Relaxed surfaces of LaSb2 (Cmce)

Miller indices refer to the conventional cell with roughly a = 6.4 Å, b = 6.2 Å, c = 18.9 Å. A slab's termination, or an adsorbate's site, needn't be the most stable one. Unless it was free, the lattice is the bulk crystal's, which may come from another functional.

A (101) slab (16 La and 32 Sb atoms), relaxed in r2SCAN+rVV10 with the first 24 atoms held:
48
Lattice="6.208 0 0 0 19.7775 0 0 0 25.9508" pbc="T T F"
La 3.94 4.9 10.818
La 2.268 14.789 10.818
Sb 0.804 5.757 11.107
Sb 5.404 15.646 11.107
Sb 2.294 1.908 11.477
Sb 5.398 1.908 11.477
Sb 0.81 11.796 11.477
Sb 3.914 11.796 11.477
Sb 5.404 7.947 11.846
Sb 0.804 17.836 11.846
La 2.268 8.804 12.136
La 3.94 18.692 12.136
La 0.836 3.888 13.815
La 5.372 13.777 13.815
Sb 3.908 4.745 14.104
Sb 2.3 14.633 14.104
Sb 2.294 0.895 14.474
Sb 5.398 0.895 14.474
Sb 0.81 10.784 14.474
Sb 3.914 10.784 14.474
Sb 2.3 6.935 14.844
Sb 3.908 16.824 14.844
La 5.372 7.791 15.133
La 0.836 17.68 15.133
Sb 3.973 6.698 7.892
Sb 2.235 16.586 7.892
La 0.876 5.775 7.99
La 5.332 15.664 7.99
Sb 2.386 2.825 8.642
Sb 5.347 2.804 8.618
Sb 0.861 12.693 8.618
Sb 3.822 12.714 8.642
Sb 2.297 8.827 8.659
Sb 3.911 18.716 8.659
La 5.361 9.735 9.145
La 0.847 19.623 9.145
La 3.951 2.957 16.806
La 2.257 12.846 16.806
Sb 2.243 -0.001 17.332
Sb 0.807 3.865 17.292
Sb 0.718 9.867 17.309
Sb 3.965 9.888 17.332
Sb 5.401 13.753 17.292
Sb 5.49 19.756 17.309
La 2.228 6.917 17.96
La 3.98 16.805 17.96
Sb 5.339 5.994 18.058
Sb 0.869 15.883 18.058

A (100) slab (16 La and 32 Sb atoms), relaxed in r2SCAN+rVV10:
48
Lattice="6.208 0 0 0 18.738 0 0 0 28.2954" pbc="T T F"
Sb 3.96 1.143 7.808
Sb 2.248 17.595 7.808
La 0.879 1.929 8.213
La 5.329 16.809 8.213
Sb 5.32 4.603 9.525
Sb 0.888 14.135 9.525
Sb 2.424 4.582 9.571
Sb 3.784 14.156 9.571
Sb 3.944 8.251 10.618
Sb 2.264 10.487 10.618
La 0.871 7.319 10.825
La 5.337 11.418 10.825
La 3.969 1.993 11.148
La 2.239 16.745 11.148
Sb 0.823 1.152 11.254
Sb 5.385 17.586 11.254
Sb 5.503 4.667 12.439
Sb 0.705 14.071 12.439
Sb 2.229 4.668 12.483
Sb 3.979 14.07 12.483
La 3.96 7.3 13.912
Sb 0.818 8.206 13.947
Sb 5.39 10.532 13.947
La 2.248 11.438 13.912
Sb 3.922 1.163 14.348
Sb 2.286 17.575 14.348
La 0.856 2.069 14.384
La 5.352 16.669 14.384
Sb 5.333 4.701 15.812
Sb 0.875 14.037 15.812
Sb 2.399 4.702 15.857
Sb 3.809 14.036 15.857
Sb 3.927 8.217 17.042
Sb 2.281 10.521 17.042
La 0.865 7.376 17.147
La 5.343 11.362 17.147
La 3.975 2.05 17.47
La 2.233 16.688 17.47
Sb 0.84 1.118 17.678
Sb 5.368 17.62 17.678
Sb 5.528 4.787 18.725
Sb 0.68 13.951 18.725
Sb 2.216 4.766 18.771
Sb 3.992 13.972 18.771
La 3.983 7.44 20.082
La 2.225 11.298 20.082
Sb 0.856 8.226 20.487
Sb 5.352 10.512 20.487

A (112) slab (12 La and 24 Sb atoms), relaxed in r2SCAN+rVV10 with the first 14 atoms held:
36
Lattice="4.4322 0 0 0.1693 20.7283 0 0 0 27.609" pbc="T T F"
Sb 0.478 5.284 11.826
Sb 3.785 7.865 11.777
Sb 0.393 1.166 12.281
Sb 1.611 15.192 12.792
La 0.585 18.546 13.222
Sb 1.611 11.036 13.325
La 2.674 3.51 13.463
La 1.504 7.744 14.146
Sb 2.567 0.219 14.284
La 3.762 13.437 14.387
Sb 2.737 16.791 14.817
Sb 3.785 10.089 15.328
Sb 0.394 3.39 15.832
Sb 3.7 5.97 15.783
Sb 0.313 2.906 8.36
Sb 2.427 17.776 8.361
Sb 4.234 7.958 8.891
La 0.524 20.35 9.281
Sb 1.725 13.103 9.38
La 2.519 5.366 9.47
Sb 2.555 2.127 10.181
La 1.811 9.918 10.242
La 3.902 15.584 10.349
Sb 2.804 18.734 10.934
Sb 3.978 12.292 11.186
Sb 0.37 19.691 16.423
Sb 1.544 13.249 16.675
La 0.446 16.399 17.26
La 2.367 1.336 17.367
Sb 1.623 9.127 17.428
La 1.659 5.888 18.139
Sb 2.623 18.88 18.229
La 3.824 11.633 18.328
Sb 4.377 3.297 18.718
Sb 3.865 8.348 19.249
Sb 1.921 14.207 19.248
